Relaxed point defects in NbKO2 (R3m)

Each is one defect in a periodic cell, named by the atoms that it adds and removes. Nearby atoms may have rearranged, and its site needn't be the most stable one. Unless it was free, the lattice is the bulk crystal's, which may come from another functional.

One Nb vacancy (K16Nb15O32, charge +1), loosely relaxed in r2SCAN:
63
Lattice="6.0056 -3.4673 -6.503 0 6.9346 -6.503 6.0056 3.4673 6.503" pbc="T T T"
K 6.007 3.467 -10.23
O 4.527 2.613 -7.817
O 7.486 2.613 -7.818
O 6.007 5.176 -7.814
O 6.005 -0.094 -7.745
O 2.928 5.246 -7.749
O 9.086 5.246 -7.749
Nb 3.02 1.742 -6.518
Nb 6.006 1.71 -6.525
Nb 8.993 1.742 -6.518
Nb 4.487 4.344 -6.524
Nb 7.527 4.344 -6.524
Nb 6.007 6.918 -6.516
O 6.006 -0.092 -5.244
O 4.522 2.611 -5.235
O 7.491 2.611 -5.235
O 2.924 5.249 -5.24
O 6.007 5.182 -5.235
O 9.089 5.246 -5.24
K 6.007 1.714 -3.253
K 3.04 1.753 -3.26
K 8.973 1.754 -3.26
K 6.007 6.889 -3.258
K 4.492 -0.874 -3.176
K 7.522 -0.874 -3.176
K 1.489 4.325 -3.18
K 4.488 4.341 -3.249
K 7.525 4.342 -3.249
K 10.524 4.324 -3.18
K 3.008 6.95 -3.179
K 9.006 6.95 -3.178
O 4.536 0.883 -1.29
O 7.478 0.883 -1.29
O 1.69 0.971 -1.279
O 10.323 0.971 -1.279
O 3.028 3.483 -1.285
O 6.007 3.466 -1.324
O 8.985 3.483 -1.285
O 4.503 6.034 -1.284
O 7.51 6.035 -1.283
O 6.007 8.453 -1.278
Nb 3.054 0.106 0.002
Nb 8.959 0.107 0.002
Nb 1.62 2.59 0.002
Nb 4.542 2.621 0.001
Nb 7.471 2.62 0.002
Nb 10.393 2.59 0.002
Nb 6.006 5.16 0.001
Nb 4.567 7.708 0.001
Nb 7.445 7.708 0.001
O 4.55 0.874 1.285
O 7.464 0.874 1.285
O 1.756 1.011 1.309
O 10.256 1.011 1.309
O 3.027 3.502 1.277
O 6.007 3.467 1.317
O 8.986 3.502 1.278
O 4.488 6.028 1.276
O 7.525 6.028 1.277
O 6.006 8.378 1.304
K 4.537 2.616 3.362
K 7.477 2.616 3.361
K 6.007 5.163 3.362

One Nb vacancy (K16Nb15O32, charge -1, atomic moments summing to 1.7 μB), loosely relaxed in r2SCAN:
63
Lattice="6.0056 -3.4673 -6.503 0 6.9346 -6.503 6.0056 3.4673 6.503" pbc="T T T"
K 6.007 3.467 -10.26
O 6.007 -0.036 -7.777
O 4.522 2.612 -7.823
O 7.491 2.613 -7.823
O 2.963 5.223 -7.776
O 6.007 5.181 -7.824
O 9.05 5.223 -7.776
Nb 3.014 1.735 -6.515
Nb 6.007 1.726 -6.525
Nb 9 1.734 -6.516
Nb 4.494 4.341 -6.525
Nb 7.519 4.341 -6.525
Nb 6.006 6.923 -6.515
O 6.007 -0.029 -5.217
O 4.52 2.612 -5.226
O 7.494 2.612 -5.226
O 2.967 5.221 -5.219
O 6.007 5.185 -5.225
O 9.046 5.221 -5.219
K 3.038 1.75 -3.251
K 8.975 1.751 -3.25
K 6.007 6.896 -3.25
K 4.497 -0.872 -3.19
K 7.516 -0.871 -3.19
K 6.007 1.725 -3.24
K 1.496 4.33 -3.19
K 4.495 4.338 -3.24
K 7.518 4.338 -3.24
K 10.517 4.329 -3.19
K 3.007 6.944 -3.192
K 9.007 6.944 -3.192
O 4.533 0.88 -1.298
O 7.48 0.879 -1.298
O 1.671 0.96 -1.292
O 10.343 0.959 -1.292
O 3.028 3.48 -1.297
O 6.007 3.466 -1.317
O 8.986 3.48 -1.297
O 4.504 6.035 -1.298
O 7.509 6.035 -1.298
O 6.006 8.473 -1.286
Nb 3.025 0.073 0
Nb 8.988 0.073 0
Nb 1.563 2.583 0
Nb 4.527 2.613 0.006
Nb 7.486 2.613 0.006
Nb 10.451 2.584 0
Nb 6.006 5.172 0.006
Nb 4.555 7.743 -0.001
Nb 7.457 7.743 -0.001
O 4.545 0.869 1.294
O 7.469 0.869 1.294
O 1.738 1 1.316
O 10.275 1 1.316
O 3.024 3.497 1.293
O 6.007 3.467 1.323
O 8.989 3.496 1.292
O 4.489 6.031 1.294
O 7.524 6.031 1.294
O 6.006 8.397 1.309
K 4.533 2.615 3.373
K 7.479 2.615 3.374
K 6.006 5.17 3.376

One Nb vacancy (K16Nb15O32, charge -3), loosely relaxed in r2SCAN:
63
Lattice="6.0056 -3.4673 -6.503 0 6.9346 -6.503 6.0056 3.4673 6.503" pbc="T T T"
K 6.007 3.464 -10.296
O 6.007 0.006 -7.801
O 4.516 2.611 -7.83
O 7.497 2.611 -7.83
O 2.997 5.205 -7.8
O 6.006 5.187 -7.834
O 9.017 5.204 -7.801
Nb 6.006 1.735 -6.527
Nb 4.501 4.339 -6.528
Nb 7.512 4.34 -6.528
O 6.007 0.017 -5.201
O 4.518 2.612 -5.218
O 7.496 2.612 -5.219
O 3.005 5.203 -5.203
O 6.006 5.188 -5.217
O 9.008 5.202 -5.203
K 4.502 -0.87 -3.206
K 7.512 -0.87 -3.205
K 3.035 1.747 -3.237
K 6.007 1.733 -3.234
K 8.978 1.748 -3.236
K 1.502 4.333 -3.202
K 4.504 4.333 -3.237
K 7.509 4.333 -3.237
K 10.512 4.333 -3.201
K 3.007 6.939 -3.206
K 6.007 6.902 -3.242
K 9.007 6.939 -3.206
O 1.649 0.95 -1.3
O 4.535 0.879 -1.309
O 7.478 0.879 -1.309
O 10.364 0.95 -1.299
O 3.034 3.483 -1.31
O 6.007 3.466 -1.312
O 8.979 3.483 -1.309
O 4.506 6.03 -1.317
O 7.507 6.03 -1.316
O 6.006 8.492 -1.295
Nb 3.003 0.042 -0.004
Nb 6.007 -0.003 -0.012
Nb 9.01 0.041 -0.004
Nb 1.525 2.583 -0.003
Nb 4.517 2.607 0.011
Nb 7.496 2.607 0.011
Nb 10.489 2.585 -0.002
Nb 3.003 5.198 -0.01
Nb 6.006 5.182 0.013
Nb 9.011 5.199 -0.009
Nb 4.543 7.773 -0.003
Nb 7.471 7.773 -0.002
O 4.544 0.866 1.306
O 7.47 0.866 1.306
O 1.722 0.993 1.321
O 10.29 0.993 1.32
O 3.027 3.496 1.309
O 6.006 3.465 1.332
O 8.986 3.496 1.309
O 4.49 6.029 1.317
O 7.522 6.029 1.318
O 6.006 8.409 1.317
K 4.534 2.616 3.395
K 7.478 2.616 3.395
K 6.006 5.171 3.4

One Nb vacancy (K16Nb15O32, charge -5), loosely relaxed in r2SCAN:
63
Lattice="6.0056 -3.4673 -6.503 0 6.9346 -6.503 6.0056 3.4673 6.503" pbc="T T T"
K 6.007 3.467 -10.354
O 6.006 0.019 -7.812
O 4.513 2.607 -7.833
O 7.499 2.607 -7.833
O 3.023 5.186 -7.815
O 6.007 5.187 -7.836
O 8.99 5.186 -7.815
Nb 6.006 1.727 -6.525
Nb 4.503 4.336 -6.527
Nb 7.51 4.336 -6.527
O 6.006 0.026 -5.185
O 4.515 2.609 -5.21
O 7.498 2.609 -5.21
O 3.031 5.185 -5.185
O 6.007 5.187 -5.21
O 8.982 5.184 -5.185
K 4.505 -0.863 -3.2
K 7.509 -0.863 -3.2
K 3.031 1.749 -3.237
K 6.007 1.737 -3.234
K 8.982 1.749 -3.237
K 1.508 4.334 -3.2
K 4.511 4.328 -3.233
K 7.503 4.328 -3.234
K 10.505 4.334 -3.2
K 3.01 6.931 -3.205
K 6.006 6.9 -3.242
K 9.004 6.931 -3.205
O 1.635 0.945 -1.342
O 4.533 0.891 -1.326
O 7.481 0.891 -1.326
O 10.379 0.945 -1.342
O 3.038 3.481 -1.321
O 6.007 3.468 -1.316
O 8.975 3.481 -1.321
O 4.509 6.033 -1.326
O 7.504 6.032 -1.327
O 6.007 8.507 -1.347
Nb 2.992 0.005 -0.004
Nb 6.006 0.011 -0.013
Nb 9.022 0.006 -0.003
Nb 1.505 2.579 -0.003
Nb 4.512 2.604 0.011
Nb 7.501 2.604 0.011
Nb 10.508 2.579 -0.002
Nb 3.013 5.194 -0.012
Nb 6.006 5.196 0.01
Nb 9 5.194 -0.011
Nb 4.52 7.809 -0.002
Nb 7.493 7.81 -0.001
O 4.549 0.876 1.317
O 7.463 0.876 1.318
O 3.03 3.503 1.316
O 6.006 3.471 1.33
O 8.983 3.502 1.316
O 4.487 6.029 1.319
O 7.525 6.029 1.32
O 1.759 1.013 1.377
O 10.256 1.014 1.377
O 6.006 8.368 1.383
K 4.529 2.615 3.405
K 7.484 2.615 3.405
K 6.007 5.179 3.397

One Nb vacancy (K16Nb15O32, charge -2, atomic moments summing to 0.8 μB), loosely relaxed in r2SCAN:
63
Lattice="6.0056 -3.4673 -6.503 0 6.9346 -6.503 6.0056 3.4673 6.503" pbc="T T T"
K 6.007 3.474 -10.278
O 6.007 -0.03 -7.785
O 4.523 2.605 -7.826
O 7.49 2.606 -7.826
O 2.989 5.217 -7.791
O 6.006 5.183 -7.825
O 9.023 5.217 -7.791
Nb 3.008 1.736 -6.515
Nb 6.007 1.721 -6.527
Nb 4.495 4.339 -6.526
Nb 7.517 4.338 -6.526
O 6.007 -0.024 -5.215
O 4.521 2.606 -5.224
O 7.492 2.606 -5.224
O 2.995 5.214 -5.208
O 6.006 5.185 -5.221
O 9.017 5.213 -5.207
K 4.501 -0.868 -3.193
K 7.512 -0.868 -3.194
K 3.039 1.75 -3.247
K 6.007 1.725 -3.238
K 8.974 1.75 -3.247
K 1.496 4.331 -3.202
K 4.501 4.335 -3.24
K 7.512 4.335 -3.24
K 10.517 4.331 -3.203
K 3.006 6.941 -3.196
K 6.007 6.904 -3.239
K 9.008 6.942 -3.196
O 4.534 0.878 -1.303
O 7.48 0.878 -1.303
O 1.664 0.967 -1.301
O 10.351 0.968 -1.302
O 3.034 3.482 -1.302
O 6.006 3.463 -1.316
O 8.979 3.481 -1.302
O 4.505 6.03 -1.31
O 7.508 6.031 -1.309
O 6.007 8.501 -1.277
Nb 3.019 0.044 -0.001
Nb 6.007 -0.006 -0.01
Nb 8.996 0.043 -0.001
Nb 1.564 2.583 -0.002
Nb 4.526 2.608 0.009
Nb 7.486 2.607 0.008
Nb 10.451 2.581 -0.002
Nb 2.999 5.202 -0.012
Nb 6.007 5.177 0.008
Nb 4.546 7.763 -0.003
Nb 7.465 7.763 -0.002
O 4.543 0.867 1.302
O 7.47 0.866 1.303
O 1.736 1.006 1.323
O 10.277 1.008 1.325
O 3.029 3.497 1.298
O 6.007 3.463 1.329
O 8.984 3.497 1.297
O 4.49 6.029 1.307
O 7.522 6.029 1.307
O 6.007 8.422 1.301
K 4.531 2.616 3.388
K 7.481 2.617 3.388
K 6.007 5.168 3.382

One Nb vacancy (K16Nb15O32, charge -4, atomic moments summing to 0.9 μB), relaxed in r2SCAN:
63
Lattice="6.0056 -3.4673 -6.503 0 6.9346 -6.503 6.0056 3.4673 6.503" pbc="T T T"
K 6.007 3.467 -10.214
O 6.007 0.017 -7.809
O 4.515 2.609 -7.834
O 7.498 2.61 -7.834
O 3.01 5.197 -7.809
O 6.007 5.186 -7.837
O 9.003 5.197 -7.81
Nb 6.006 1.733 -6.527
Nb 4.499 4.337 -6.528
Nb 7.513 4.337 -6.528
O 6.006 0.025 -5.191
O 4.514 2.61 -5.215
O 7.499 2.61 -5.215
O 3.016 5.196 -5.194
O 6.006 5.19 -5.216
O 8.997 5.196 -5.194
K 4.501 -0.861 -3.207
K 7.513 -0.86 -3.207
K 3.034 1.749 -3.234
K 6.007 1.738 -3.234
K 8.979 1.75 -3.234
K 1.507 4.329 -3.204
K 4.509 4.332 -3.236
K 7.505 4.331 -3.236
K 10.506 4.328 -3.204
K 3.015 6.935 -3.206
K 6.007 6.9 -3.239
K 8.999 6.935 -3.206
O 1.636 0.939 -1.322
O 4.533 0.884 -1.318
O 7.48 0.884 -1.318
O 10.378 0.939 -1.322
O 3.036 3.482 -1.319
O 6.007 3.466 -1.319
O 8.978 3.482 -1.319
O 4.509 6.03 -1.322
O 7.505 6.03 -1.322
O 6.007 8.51 -1.317
Nb 2.989 0.028 -0.005
Nb 6.007 0.004 -0.016
Nb 9.024 0.028 -0.005
Nb 1.508 2.578 -0.003
Nb 4.512 2.606 0.005
Nb 7.501 2.606 0.005
Nb 10.505 2.578 -0.004
Nb 3.008 5.194 -0.012
Nb 6.007 5.187 0.007
Nb 9.005 5.194 -0.012
Nb 4.534 7.792 -0.004
Nb 7.479 7.792 -0.004
O 4.544 0.873 1.312
O 7.469 0.873 1.312
O 1.717 0.986 1.349
O 10.297 0.985 1.348
O 3.031 3.496 1.316
O 6.007 3.466 1.333
O 8.982 3.496 1.316
O 4.493 6.028 1.32
O 7.52 6.029 1.321
O 6.006 8.422 1.342
K 4.53 2.612 3.382
K 7.482 2.612 3.383
K 6.007 5.174 3.388

One O vacancy (K16Nb16O31, charge -2), loosely relaxed in r2SCAN:
63
Lattice="6.0056 -3.4673 -6.503 0 6.9346 -6.503 6.0056 3.4673 6.503" pbc="T T T"
K 6.003 3.462 -9.725
O 6.003 0.002 -7.817
O 4.497 2.602 -7.809
O 7.511 2.601 -7.808
O 3.007 5.201 -7.81
O 6.003 5.178 -7.824
O 8.999 5.202 -7.811
Nb 6.003 -3.454 -6.51
Nb 6.003 1.731 -6.514
Nb 4.507 4.329 -6.498
Nb 7.501 4.33 -6.498
Nb 1.508 4.356 -6.493
Nb 10.497 4.354 -6.493
Nb 6.002 6.905 -6.51
O 6.002 -0.002 -5.22
O 4.508 2.601 -5.205
O 7.499 2.601 -5.206
O 3.017 5.209 -5.185
O 6.003 5.181 -5.178
O 8.989 5.211 -5.186
K 4.5 -0.881 -3.235
K 7.507 -0.881 -3.235
K 3.014 1.73 -3.222
K 6.003 1.706 -3.238
K 8.993 1.729 -3.223
K 1.51 4.343 -3.211
K 4.54 4.322 -3.154
K 7.468 4.323 -3.158
K 10.496 4.342 -3.211
K 3.003 6.934 -3.218
K 6.004 6.921 -3.201
K 9.004 6.935 -3.219
O 4.504 0.81 -1.333
O 7.5 0.812 -1.335
O 1.499 0.865 -1.312
O 10.506 0.866 -1.313
O 3.011 3.452 -1.32
O 8.991 3.453 -1.321
O 4.501 6.118 -1.296
O 7.51 6.119 -1.297
O 6.002 8.69 -1.301
Nb 4.563 2.554 -0.065
Nb 7.437 2.559 -0.068
Nb 3.01 -0.003 -0.006
Nb 8.993 0 -0.007
Nb 1.513 2.603 -0.012
Nb 10.49 2.606 -0.013
Nb 3.038 5.206 -0.002
Nb 6.007 5.239 0.029
Nb 8.972 5.207 -0.001
O 4.508 0.849 1.309
O 1.5 0.876 1.296
O 7.495 0.852 1.308
O 10.505 0.878 1.295
O 2.981 3.499 1.3
O 6.002 3.455 1.281
O 9.024 3.499 1.301
O 4.448 6.109 1.332
O 7.559 6.11 1.332
O 6.002 8.695 1.311
K 4.5 2.6 3.25
K 7.507 2.6 3.249
K 6.004 5.205 3.26

One O vacancy (K16Nb16O31, charge -4), loosely relaxed in r2SCAN:
63
Lattice="6.0056 -3.4673 -6.503 0 6.9346 -6.503 6.0056 3.4673 6.503" pbc="T T T"
K 6.003 3.466 -9.719
O 6.003 0.009 -7.823
O 4.505 2.599 -7.814
O 7.502 2.599 -7.813
O 3.005 5.202 -7.824
O 6.003 5.207 -7.82
O 9.001 5.203 -7.826
Nb 4.529 -0.87 -6.496
Nb 7.475 -0.87 -6.497
Nb 6.003 1.723 -6.494
Nb 4.507 4.335 -6.499
Nb 7.501 4.336 -6.499
Nb 3.003 6.924 -6.506
Nb 9.004 6.923 -6.506
O 6.002 0.013 -5.166
O 4.507 2.61 -5.193
O 7.499 2.611 -5.193
O 3.003 5.191 -5.184
O 6.003 5.198 -5.184
O 9.004 5.193 -5.183
K 4.513 -0.864 -3.214
K 7.492 -0.864 -3.215
K 3.026 1.752 -3.209
K 8.98 1.752 -3.208
K 1.488 4.345 -3.23
K 4.5 4.33 -3.167
K 7.509 4.331 -3.17
K 10.519 4.345 -3.229
K 2.986 6.935 -3.224
K 6.003 6.905 -3.219
K 9.02 6.935 -3.222
K 6.003 1.805 -3.129
O 4.469 0.839 -1.331
O 7.537 0.837 -1.331
O 1.488 0.854 -1.328
O 10.518 0.854 -1.327
O 2.914 3.466 -1.336
O 9.092 3.466 -1.335
O 4.472 6.115 -1.348
O 7.533 6.114 -1.347
O 6.003 8.673 -1.331
Nb 6.002 5.204 -0.073
Nb 6.003 0.045 -0.004
Nb 4.452 2.608 -0.04
Nb 7.555 2.605 -0.039
Nb 3.03 5.169 -0.001
Nb 8.977 5.169 -0.003
Nb 4.494 7.791 -0.008
Nb 7.51 7.79 -0.008
Nb 6.004 10.386 -0.012
O 4.51 0.802 1.334
O 7.497 0.802 1.333
O 1.491 0.854 1.318
O 10.515 0.854 1.318
O 2.928 3.501 1.347
O 6.003 3.471 1.253
O 9.076 3.503 1.345
O 4.452 6.084 1.332
O 7.557 6.084 1.331
O 6.003 8.666 1.308
K 4.498 2.598 3.231
K 7.509 2.598 3.23
K 6.003 5.197 3.23

One O vacancy (K16Nb16O31, charge -3, atomic moments summing to 0.8 μB), loosely relaxed in r2SCAN:
63
Lattice="6.0056 -3.4673 -6.503 0 6.9346 -6.503 6.0056 3.4673 6.503" pbc="T T T"
K 6.005 3.463 -9.724
O 6.003 0.006 -7.819
O 4.504 2.603 -7.812
O 7.508 2.6 -7.811
O 3.007 5.199 -7.819
O 6.002 5.185 -7.828
O 8.999 5.2 -7.819
Nb 4.505 -0.863 -6.506
Nb 7.497 -0.866 -6.504
Nb 6.005 1.73 -6.503
Nb 1.508 4.345 -6.502
Nb 4.509 4.331 -6.498
Nb 7.499 4.331 -6.499
Nb 10.498 4.344 -6.502
Nb 3.005 6.922 -6.506
Nb 5.997 6.923 -6.51
Nb 8.996 6.927 -6.508
O 6.001 0.008 -5.193
O 4.509 2.607 -5.198
O 7.502 2.607 -5.199
O 3.01 5.197 -5.182
O 6.003 5.181 -5.178
O 8.995 5.201 -5.185
K 4.505 -0.872 -3.228
K 7.501 -0.872 -3.227
K 3.021 1.744 -3.211
K 8.987 1.744 -3.211
K 6.003 1.756 -3.175
K 1.498 4.345 -3.22
K 7.49 4.327 -3.158
K 10.51 4.345 -3.222
K 2.996 6.932 -3.221
K 6.004 6.909 -3.21
K 9.012 6.936 -3.223
K 4.523 4.323 -3.147
O 4.483 0.814 -1.33
O 7.516 0.816 -1.332
O 1.492 0.859 -1.318
O 10.51 0.861 -1.318
O 2.952 3.462 -1.324
O 9.055 3.47 -1.327
O 4.49 6.12 -1.317
O 7.525 6.122 -1.319
O 6.003 8.684 -1.316
Nb 7.506 2.58 -0.063
Nb 4.494 2.57 -0.05
Nb 3.037 5.194 -0.004
Nb 6.011 5.23 -0.018
Nb 8.979 5.204 -0.005
O 4.512 0.809 1.322
O 7.486 0.811 1.318
O 1.492 0.866 1.307
O 10.508 0.868 1.306
O 2.954 3.512 1.321
O 6.005 3.461 1.259
O 9.047 3.514 1.315
O 4.45 6.099 1.33
O 7.557 6.101 1.329
O 6.001 8.683 1.307
K 4.5 2.597 3.237
K 7.508 2.597 3.233
K 6.004 5.2 3.245
Nb 6 3.469 6.494

One interstitial K atom (K17Nb16O32, charge +1), loosely relaxed in r2SCAN:
65
Lattice="6.0056 -3.4673 -6.503 0 6.9346 -6.503 6.0056 3.4673 6.503" pbc="T T T"
K 6.032 3.613 -9.799
O 7.474 2.603 -7.882
O 9.009 5.252 -7.885
O 6.054 -0.017 -7.81
O 4.496 2.684 -7.806
O 3.004 5.22 -7.839
O 5.98 5.234 -7.839
Nb 7.49 4.363 -6.585
Nb 5.992 1.745 -6.547
Nb 1.51 4.366 -6.543
Nb 4.495 4.368 -6.536
O 7.43 2.578 -5.303
O 3.001 5.238 -5.254
O 5.992 5.232 -5.258
O 9.01 5.318 -5.314
O 6.001 0.017 -5.247
O 4.497 2.62 -5.244
K 9.045 3.484 -3.969
K 7.421 -0.929 -3.291
K 4.467 -0.828 -3.263
K 3.002 1.715 -3.263
K 6.01 1.754 -3.265
K 1.623 4.316 -3.298
K 4.403 4.325 -3.288
K 9.011 6.947 -3.268
K 3.002 6.955 -3.262
K 5.985 7.058 -3.289
K 7.066 4.601 -3.065
K 8.994 1.22 -3.047
K 10.99 4.642 -3.032
O 9.012 3.488 -1.398
O 4.529 6.072 -1.385
O 1.501 0.887 -1.34
O 4.503 0.885 -1.338
O 7.449 0.862 -1.307
O 10.563 0.867 -1.314
O 5.963 3.449 -1.316
O 3.002 3.456 -1.341
O 7.519 6.141 -1.318
O 6.035 8.704 -1.344
Nb 3.003 0.018 -0.052
Nb 9.009 0.035 -0.053
Nb 7.503 2.615 -0.052
Nb 10.514 2.617 -0.051
Nb 3.002 5.196 -0.087
Nb 6.023 5.208 -0.062
Nb 9.01 5.225 -0.05
Nb 4.528 7.832 -0.092
Nb 0.017 0.019 -0.04
Nb 5.986 0.018 -0.036
Nb 1.51 2.603 -0.037
Nb 4.497 2.604 -0.039
O 1.515 0.88 1.249
O 3.005 3.472 1.242
O 6.012 3.488 1.248
O 9.008 3.488 1.223
O 4.598 6.033 1.173
O 7.509 6.084 1.248
O 6.02 8.697 1.241
O 4.49 0.881 1.251
O 7.509 0.891 1.252
O 10.509 0.892 1.25
K 4.593 2.541 3.208
K 7.541 2.638 3.236
K 5.992 5.228 3.231

One interstitial Nb atom (K16Nb17O32, charge +1), loosely relaxed in r2SCAN:
65
Lattice="6.0056 -3.4673 -6.503 0 6.9346 -6.503 6.0056 3.4673 6.503" pbc="T T T"
K 5.977 3.444 -9.65
O 3.003 4.933 -7.913
O 5.981 0.023 -7.776
O 4.509 2.573 -7.774
O 5.991 5.219 -7.755
O 7.465 2.583 -7.723
O 9.009 5.246 -7.73
Nb 7.464 -0.834 -6.487
Nb 5.994 1.728 -6.478
Nb 9.009 1.726 -6.458
Nb 1.524 4.277 -6.486
Nb 4.481 4.278 -6.486
Nb 7.483 4.349 -6.459
Nb 10.535 4.351 -6.46
Nb 9.012 6.94 -6.485
Nb 3.003 6.948 -5.384
O 5.99 0.033 -5.203
O 4.523 2.577 -5.205
O 7.511 2.611 -5.189
O 5.981 5.226 -5.193
O 9.009 5.194 -5.194
O 7.224 -2.474 -5.099
O 3.002 4.879 -5.05
K 4.601 -0.932 -3.337
K 6.073 1.776 -3.259
K 3.004 1.857 -3.334
K 9.009 6.841 -3.262
K 7.515 -0.83 -3.168
K 9.009 1.748 -3.209
K 1.455 4.332 -3.152
K 4.551 4.332 -3.152
K 7.509 4.334 -3.204
K 10.508 4.334 -3.204
K 6.034 6.912 -3.149
K 3.002 6.933 -2.766
O 1.243 0.972 -1.365
O 4.763 0.974 -1.365
O 7.553 0.883 -1.274
O 10.465 0.885 -1.277
O 3.002 3.477 -1.261
O 6.032 3.491 -1.273
O 9.009 3.474 -1.303
O 7.504 6.04 -1.273
O 6.022 8.687 -1.253
O 4.547 6.052 -1.22
Nb 3.004 0.035 -1.074
Nb 6.101 0.047 0.017
Nb 11.913 0.048 0.017
Nb 4.547 2.636 0.015
Nb 7.527 2.626 0.002
Nb 10.491 2.625 0.002
Nb 6.019 5.197 0.024
Nb 9.008 5.179 0.003
O 7.56 0.87 1.292
O 10.458 0.872 1.294
O 3.003 3.465 1.318
O 6.023 3.501 1.299
O 9.009 3.473 1.313
O 7.489 6.043 1.299
O 4.502 6.079 1.313
O 6.031 8.694 1.311
O 4.786 0.996 1.403
K 7.412 2.535 3.164
K 5.94 5.243 3.243
K 4.497 2.638 3.335

One interstitial Nb atom (K16Nb17O32, charge +3, atomic moments summing to 1.8 μB), loosely relaxed in r2SCAN:
65
Lattice="6.0056 -3.4673 -6.503 0 6.9346 -6.503 6.0056 3.4673 6.503" pbc="T T T"
K 5.976 3.44 -9.641
O 3.003 4.968 -7.897
O 5.989 0.019 -7.767
O 4.51 2.583 -7.767
O 7.472 2.583 -7.715
O 5.977 5.221 -7.746
O 9.009 5.242 -7.719
Nb 7.447 -0.82 -6.485
Nb 6 1.735 -6.479
Nb 4.499 4.265 -6.484
Nb 10.532 4.349 -6.451
Nb 7.485 4.35 -6.451
Nb 9.009 6.936 -6.482
Nb 9.009 1.723 -6.45
Nb 3.003 6.95 -5.351
O 5.994 0.028 -5.218
O 4.521 2.584 -5.216
O 7.512 2.608 -5.191
O 5.962 5.23 -5.197
O 9.009 5.199 -5.193
O 7.271 -2.479 -5.084
O 3.003 4.941 -5.069
K 4.619 -0.936 -3.373
K 3.003 1.869 -3.377
K 6.074 1.774 -3.264
K 9.009 6.854 -3.262
K 9.008 1.742 -3.205
K 7.509 4.336 -3.203
K 10.508 4.336 -3.203
K 7.516 -0.828 -3.143
K 1.46 4.325 -3.141
K 4.547 4.325 -3.141
K 6.037 6.907 -3.138
K 3.004 6.932 -2.743
O 1.285 0.975 -1.382
O 4.721 0.975 -1.381
O 7.537 0.878 -1.266
O 10.48 0.878 -1.266
O 6.023 3.486 -1.264
O 9.009 3.472 -1.3
O 7.502 6.05 -1.264
O 3.003 3.444 -1.243
O 4.541 6.05 -1.212
O 6.034 8.688 -1.243
Nb 3.003 0.017 -1.144
Nb 6.093 0.047 0.018
Nb 11.925 0.047 0.018
Nb 4.565 2.648 0.018
Nb 7.529 2.624 -0.005
Nb 10.488 2.625 -0.005
Nb 6.012 5.202 0.024
Nb 9.008 5.181 -0.004
Nb 7.512 7.732 0.019
O 7.542 0.869 1.283
O 10.475 0.869 1.283
O 3.003 3.428 1.308
O 6.018 3.496 1.286
O 9.009 3.471 1.304
O 4.5 6.075 1.312
O 7.491 6.052 1.287
O 6.049 8.698 1.306
O 4.74 0.989 1.419
K 7.393 2.531 3.129
K 5.938 5.242 3.239
K 4.497 2.641 3.36

One interstitial Nb atom (K16Nb17O32, charge +5), loosely relaxed in r2SCAN:
65
Lattice="6.0056 -3.4673 -6.503 0 6.9346 -6.503 6.0056 3.4673 6.503" pbc="T T T"
K 5.952 3.431 -9.711
O 9.008 5.194 -7.871
O 5.946 0.036 -7.827
O 4.492 2.597 -7.786
O 7.469 2.579 -7.786
O 3.004 5.125 -7.836
O 5.977 5.175 -7.793
Nb 7.41 -0.819 -6.602
Nb 2.999 6.862 -6.595
Nb 5.978 1.75 -6.529
Nb 9.007 1.775 -6.536
Nb 4.491 4.314 -6.535
Nb 7.49 4.336 -6.546
Nb 6.058 6.907 -6.544
Nb 11.957 6.906 -6.543
O 6.006 -0.001 -5.273
O 4.495 2.606 -5.26
O 7.511 2.617 -5.269
O 3.001 5.231 -5.273
O 6.015 5.196 -5.274
O 9.006 5.2 -5.305
K 4.457 -0.894 -3.278
K 3.003 1.721 -3.254
K 5.996 1.78 -3.275
K 1.461 4.291 -3.279
K 4.545 4.291 -3.278
K 7.537 4.346 -3.266
K 10.479 4.347 -3.265
K 9.009 6.894 -3.271
K 9.009 1.771 -3.223
K 6.06 6.897 -3.207
K 7.275 -0.733 -3.032
K 3.001 6.637 -2.996
O 1.478 0.846 -1.303
O 4.525 0.848 -1.302
O 7.514 0.903 -1.293
O 10.504 0.904 -1.291
O 3.002 3.47 -1.309
O 6.066 3.503 -1.325
O 9.009 3.482 -1.296
O 4.542 6.046 -1.283
O 7.519 6.064 -1.284
O 6.034 8.641 -1.289
Nb 4.597 2.649 -0.101
Nb 9.009 0.001 -0.048
Nb 7.541 2.615 -0.03
Nb 10.476 2.614 -0.028
Nb 6.033 5.216 -0.026
Nb 9.007 5.205 -0.022
Nb 4.519 7.804 -0.042
Nb 7.518 7.781 -0.032
O 7.528 0.852 1.227
O 10.488 0.852 1.23
O 6.003 3.465 1.228
O 4.499 6.083 1.233
O 7.515 6.072 1.243
O 5.996 8.663 1.231
O 1.283 0.839 1.284
O 4.731 0.84 1.285
O 9.008 3.472 1.253
O 2.999 3.629 1.254
Nb 3.008 1.678 1.793
K 7.556 2.571 3.223
K 6.016 5.249 3.227
K 4.74 2.74 3.477
